Relaxed surfaces of SnV9O25 (P-1)

Miller indices refer to the conventional cell with roughly a = 14.3 Å, b = 14.3 Å, c = 7.7 Å, alpha = 111.8°, beta = 138.2°, gamma = 90.0°. A slab's termination, or an adsorbate's site, needn't be the most stable one. Unless it was free, the lattice is the bulk crystal's, which may come from another functional.

A (001) slab with H added as an adsorbate (1 H, 100 O, 4 Sn and 36 V atoms, net moment 3 μB), relaxed in r2SCAN+U with the first 40 atoms held:
141
Lattice="14.3246 0 0 0.0139 14.3299 0 0 0 25.0785" pbc="T T F"
O 9.364 6.591 5.972
O 3.585 3.516 6.094
O 12.173 0.633 6.181
O 0.654 9.435 6.163
O 6.553 12.082 6.203
V 3.533 3.591 7.646
V 12.212 0.667 7.734
V 0.731 9.353 7.713
V 6.444 12.253 7.747
O 2.987 5.37 7.93
O 9.861 4.522 8.027
Sn 9.315 6.478 7.951
O 1.286 7.579 8.007
O 4.668 11.583 7.99
O 5.828 13.985 7.951
O 13.969 1.259 8.08
O 4.095 1.833 8.124
O 11.641 2.416 8.137
O 1.792 3.031 8.076
O 5.257 4.146 8.144
O 7.372 5.912 8.146
O 2.48 9.91 8.088
O 8.244 12.841 8.09
O 10.461 0.11 8.197
O 8.779 8.436 8.184
O 13.325 8.791 8.203
O 0.149 11.078 8.245
O 12.801 13.266 8.183
O 11.245 7.027 8.297
O 7.034 10.56 8.408
V 2.192 6.483 8.943
V 5.002 0.732 9.025
V 3.624 10.75 9.026
V 0.757 2.094 9.057
V 10.736 3.512 9.063
V 6.358 4.991 9.124
V 9.327 13.611 9.126
V 12.255 7.984 9.237
V 13.629 12.187 9.201
V 7.899 9.385 9.265
O 1.158 5.569 9.939
O 3.333 7.355 9.875
O 1.671 0.96 9.96
O 6.171 1.563 9.953
O 7.301 3.859 10.017
O 11.784 4.49 10
O 4.512 9.622 9.961
O 2.785 11.891 10.018
O 3.963 14.159 10.024
O 8.444 0.404 10.083
O 9.596 2.684 10.056
O 14.198 3.121 10.096
O 5.536 6.113 10.137
O 6.77 8.379 10.092
O 11.32 9.132 10.141
O 6.325 12.312 10.088
O 10.144 12.433 10.116
O 0.464 13.049 10.128
O 12.469 11.384 10.19
O 9.266 6.405 10.277
O 13.145 6.939 10.264
O 9.029 10.169 10.309
O 12.233 0.705 10.508
V 7.873 2.152 10.49
O 3.5 3.598 10.501
Sn 13.648 5.01 10.505
V 5.019 7.875 10.481
O 0.83 9.299 10.526
V 2.218 13.581 10.501
V 10.756 10.799 10.677
V 9.312 6.413 11.905
V 12.185 0.727 12.088
O 7.827 2.17 12.071
V 3.528 3.629 12.08
O 4.914 7.918 12.057
V 0.726 9.336 12.102
Sn 6.427 12.198 12.071
O 2.248 13.616 12.08
O 11.039 7.035 12.269
O 6.939 10.273 12.332
O 10.797 10.815 12.298
O 7.601 5.834 12.393
O 10.462 0.2 12.521
O 11.616 2.48 12.493
O 5.282 4.166 12.457
O 9.918 4.778 12.458
O 13.746 4.903 12.49
O 8.758 8.078 12.457
O 13.299 8.83 12.487
O 0.206 11.096 12.457
O 5.872 14.086 12.487
O 13.886 1.316 12.627
O 4.066 1.922 12.618
O 1.784 3.048 12.552
O 2.959 5.319 12.564
O 1.233 7.59 12.618
O 4.592 11.638 12.637
O 8.288 12.721 12.577
O 12.768 13.351 12.571
O 2.413 9.857 12.703
V 12.167 7.83 13.312
V 10.743 3.6 13.447
V 6.441 5.026 13.381
V 7.827 9.231 13.361
V 4.976 0.786 13.522
V 13.705 12.217 13.467
V 9.338 13.698 13.512
V 0.729 2.15 13.552
V 2.121 6.462 13.554
V 3.554 10.729 13.634
O 13.032 6.66 14.181
O 5.597 6.133 14.342
O 8.832 10.186 14.312
O 8.419 0.464 14.441
O 9.599 2.768 14.379
O 7.271 3.943 14.395
O 6.748 8.421 14.384
O 11.279 8.783 14.378
O 0.483 13.064 14.446
O 1.633 1.049 14.46
O 6.089 1.62 14.5
O 11.823 4.376 14.482
O 3.266 7.302 14.491
O 12.691 11.3 14.451
O 10.213 12.69 14.548
O 3.952 14.182 14.504
O 14.239 3.232 14.617
O 1.076 5.633 14.592
O 4.459 9.633 14.572
O 2.757 11.844 14.644
Sn 10.753 10.725 14.692
V 7.848 2.212 14.841
V 13.622 4.966 14.828
V 5.015 7.859 14.868
V 2.211 13.622 14.933
O 7.889 2.245 16.396
O 13.514 5.125 16.373
O 5.087 7.78 16.419
O 2.162 13.694 16.486
O 10.73 10.56 16.629
H 10.714 11.419 17.064

A (001) slab with H added as an adsorbate (1 H, 100 O, 4 Sn and 36 V atoms, net moment 3 μB), relaxed in r2SCAN+U with the first 40 atoms held:
141
Lattice="14.3246 0 0 0.0139 14.3299 0 0 0 25.0785" pbc="T T F"
O 9.364 6.591 5.972
O 3.585 3.516 6.094
O 12.173 0.633 6.181
O 0.654 9.435 6.163
O 6.553 12.082 6.203
V 3.533 3.591 7.646
V 12.212 0.667 7.734
V 0.731 9.353 7.713
V 6.444 12.253 7.747
O 2.987 5.37 7.93
O 9.861 4.522 8.027
Sn 9.315 6.478 7.951
O 1.286 7.579 8.007
O 4.668 11.583 7.99
O 5.828 13.985 7.951
O 13.969 1.259 8.08
O 4.095 1.833 8.124
O 11.641 2.416 8.137
O 1.792 3.031 8.076
O 5.257 4.146 8.144
O 7.372 5.912 8.146
O 2.48 9.91 8.088
O 8.244 12.841 8.09
O 10.461 0.11 8.197
O 8.779 8.436 8.184
O 13.325 8.791 8.203
O 0.149 11.078 8.245
O 12.801 13.266 8.183
O 11.245 7.027 8.297
O 7.034 10.56 8.408
V 2.192 6.483 8.943
V 5.002 0.732 9.025
V 3.624 10.75 9.026
V 0.757 2.094 9.057
V 10.736 3.512 9.063
V 6.358 4.991 9.124
V 9.327 13.611 9.126
V 12.255 7.984 9.237
V 13.629 12.187 9.201
V 7.899 9.385 9.265
O 1.157 5.569 9.938
O 3.332 7.355 9.876
O 1.671 0.96 9.96
O 6.171 1.562 9.953
O 7.301 3.859 10.017
O 11.784 4.49 10
O 4.512 9.622 9.961
O 2.785 11.891 10.018
O 3.964 14.159 10.024
O 8.444 0.404 10.083
O 9.596 2.685 10.055
O 14.198 3.121 10.096
O 5.535 6.113 10.137
O 6.769 8.379 10.091
O 11.321 9.132 10.141
O 6.322 12.314 10.089
O 10.144 12.433 10.116
O 0.464 13.049 10.128
O 12.469 11.385 10.19
O 9.265 6.405 10.276
O 13.144 6.939 10.265
O 9.029 10.168 10.31
O 12.229 0.705 10.51
V 7.872 2.152 10.49
O 3.496 3.599 10.502
Sn 13.647 5.01 10.505
V 5.019 7.875 10.481
O 0.827 9.298 10.526
V 2.217 13.581 10.5
V 10.756 10.799 10.677
V 9.31 6.413 11.904
V 12.181 0.727 12.09
O 7.826 2.17 12.071
V 3.524 3.629 12.081
O 4.914 7.919 12.057
V 0.722 9.336 12.102
Sn 6.422 12.199 12.071
O 2.248 13.615 12.08
O 11.035 7.036 12.27
O 6.932 10.273 12.326
O 10.798 10.815 12.298
O 7.598 5.831 12.392
O 10.458 0.197 12.526
O 11.609 2.478 12.492
O 5.278 4.165 12.456
O 9.915 4.777 12.458
O 13.749 4.902 12.49
O 8.751 8.076 12.454
O 13.297 8.829 12.487
O 0.2 11.095 12.456
O 5.868 14.087 12.487
O 13.882 1.316 12.628
O 4.06 1.921 12.618
O 1.779 3.049 12.552
O 2.955 5.318 12.566
O 1.231 7.591 12.619
O 4.588 11.639 12.64
O 8.284 12.721 12.578
O 12.763 13.35 12.57
O 2.41 9.858 12.702
V 12.164 7.83 13.313
V 10.738 3.599 13.447
V 6.438 5.026 13.38
V 7.82 9.231 13.355
V 4.971 0.787 13.522
V 13.7 12.217 13.467
V 9.333 13.697 13.515
V 0.726 2.151 13.553
V 2.117 6.462 13.555
V 3.549 10.729 13.635
O 13.028 6.659 14.181
O 5.594 6.135 14.34
O 8.828 10.188 14.3
O 8.412 0.463 14.442
O 9.594 2.768 14.38
O 7.267 3.944 14.395
O 6.744 8.424 14.384
O 11.28 8.785 14.379
O 0.48 13.066 14.441
O 1.631 1.05 14.459
O 6.085 1.621 14.499
O 11.82 4.374 14.478
O 3.263 7.302 14.491
O 12.687 11.302 14.453
O 3.949 14.182 14.504
O 14.236 3.231 14.619
O 1.072 5.634 14.595
O 4.453 9.633 14.573
O 2.752 11.844 14.645
O 10.204 12.689 14.556
Sn 10.75 10.726 14.69
V 7.843 2.213 14.841
V 13.622 4.966 14.828
V 5.013 7.859 14.867
V 2.207 13.623 14.932
O 7.883 2.246 16.395
O 13.508 5.124 16.373
O 5.086 7.78 16.418
O 2.157 13.694 16.485
O 10.716 10.555 16.624
H 10.564 11.4 17.058

A (001) slab (100 O, 4 Sn and 36 V atoms, net moment 4 μB), relaxed in r2SCAN+U with the first 40 atoms held:
140
Lattice="14.3246 0 0 0.0139 14.3299 0 0 0 25.0785" pbc="T T F"
O 9.364 6.591 5.972
O 3.585 3.516 6.094
O 12.173 0.633 6.181
O 0.654 9.435 6.163
O 6.553 12.082 6.203
V 3.533 3.591 7.646
V 12.212 0.667 7.734
V 0.731 9.353 7.713
V 6.444 12.253 7.747
O 2.987 5.37 7.93
O 9.861 4.522 8.027
Sn 9.315 6.478 7.951
O 1.286 7.579 8.007
O 4.668 11.583 7.99
O 5.828 13.985 7.951
O 13.969 1.259 8.08
O 4.095 1.833 8.124
O 11.641 2.416 8.137
O 1.792 3.031 8.076
O 5.257 4.146 8.144
O 7.372 5.912 8.146
O 2.48 9.91 8.088
O 8.244 12.841 8.09
O 10.461 0.11 8.197
O 8.779 8.436 8.184
O 13.325 8.791 8.203
O 0.149 11.078 8.245
O 12.801 13.266 8.183
O 11.245 7.027 8.297
O 7.034 10.56 8.408
V 2.192 6.483 8.943
V 5.002 0.732 9.025
V 3.624 10.75 9.026
V 0.757 2.094 9.057
V 10.736 3.512 9.063
V 6.358 4.991 9.124
V 9.327 13.611 9.126
V 12.255 7.984 9.237
V 13.629 12.187 9.201
V 7.899 9.385 9.265
O 1.156 5.57 9.938
O 3.332 7.356 9.875
O 1.671 0.96 9.959
O 6.172 1.562 9.951
O 7.301 3.859 10.018
O 11.784 4.49 9.999
O 4.512 9.622 9.961
O 2.784 11.892 10.017
O 3.964 14.16 10.025
O 8.445 0.402 10.082
O 9.596 2.684 10.055
O 14.199 3.122 10.095
O 5.536 6.113 10.137
O 6.77 8.378 10.089
O 11.321 9.136 10.14
O 6.323 12.316 10.092
O 10.145 12.428 10.116
O 0.463 13.049 10.126
O 12.466 11.385 10.19
O 9.269 6.402 10.275
O 13.142 6.94 10.266
O 9.032 10.168 10.31
O 12.225 0.71 10.511
V 7.872 2.154 10.49
O 3.495 3.599 10.503
Sn 13.647 5.01 10.506
V 5.019 7.875 10.48
O 0.827 9.294 10.527
V 2.218 13.582 10.499
V 10.756 10.799 10.678
V 9.311 6.413 11.904
V 12.18 0.729 12.091
O 7.826 2.171 12.07
V 3.524 3.631 12.081
O 4.914 7.919 12.056
V 0.722 9.337 12.103
Sn 6.42 12.202 12.076
O 2.248 13.615 12.078
O 11.035 7.04 12.275
O 6.924 10.272 12.317
O 10.798 10.813 12.306
O 7.6 5.829 12.391
O 8.748 8.076 12.443
O 0.203 11.098 12.445
O 10.456 0.197 12.526
O 11.608 2.478 12.499
O 5.28 4.163 12.455
O 9.92 4.78 12.461
O 13.745 4.898 12.49
O 13.296 8.832 12.495
O 5.868 14.091 12.488
O 13.882 1.319 12.627
O 4.057 1.923 12.62
O 1.778 3.053 12.555
O 2.958 5.321 12.565
O 1.228 7.589 12.62
O 4.584 11.641 12.638
O 8.283 12.721 12.582
O 12.765 13.353 12.566
O 2.407 9.857 12.709
V 12.167 7.827 13.32
V 7.813 9.228 13.345
V 6.437 5.026 13.379
V 4.971 0.79 13.524
V 10.739 3.601 13.453
V 13.708 12.22 13.459
V 9.33 13.701 13.519
V 0.726 2.151 13.554
V 2.117 6.462 13.556
V 3.55 10.73 13.637
O 13.032 6.655 14.182
O 5.591 6.135 14.335
O 8.821 10.187 14.284
O 8.411 0.468 14.443
O 9.592 2.774 14.384
O 7.265 3.947 14.398
O 6.743 8.42 14.378
O 11.285 8.777 14.397
O 12.695 11.301 14.439
O 0.487 13.065 14.436
O 1.633 1.05 14.456
O 6.084 1.625 14.5
O 11.822 4.374 14.487
O 3.26 7.303 14.493
O 3.951 14.182 14.506
O 14.236 3.228 14.625
O 1.073 5.63 14.593
O 4.456 9.633 14.572
Sn 10.751 10.735 14.631
O 10.204 12.691 14.558
O 2.757 11.844 14.651
V 7.841 2.217 14.847
V 13.621 4.959 14.834
V 5.011 7.859 14.866
V 2.21 13.623 14.935
O 7.88 2.25 16.4
O 13.513 5.124 16.378
O 5.088 7.778 16.417
O 2.157 13.698 16.487
O 10.7 10.623 16.61
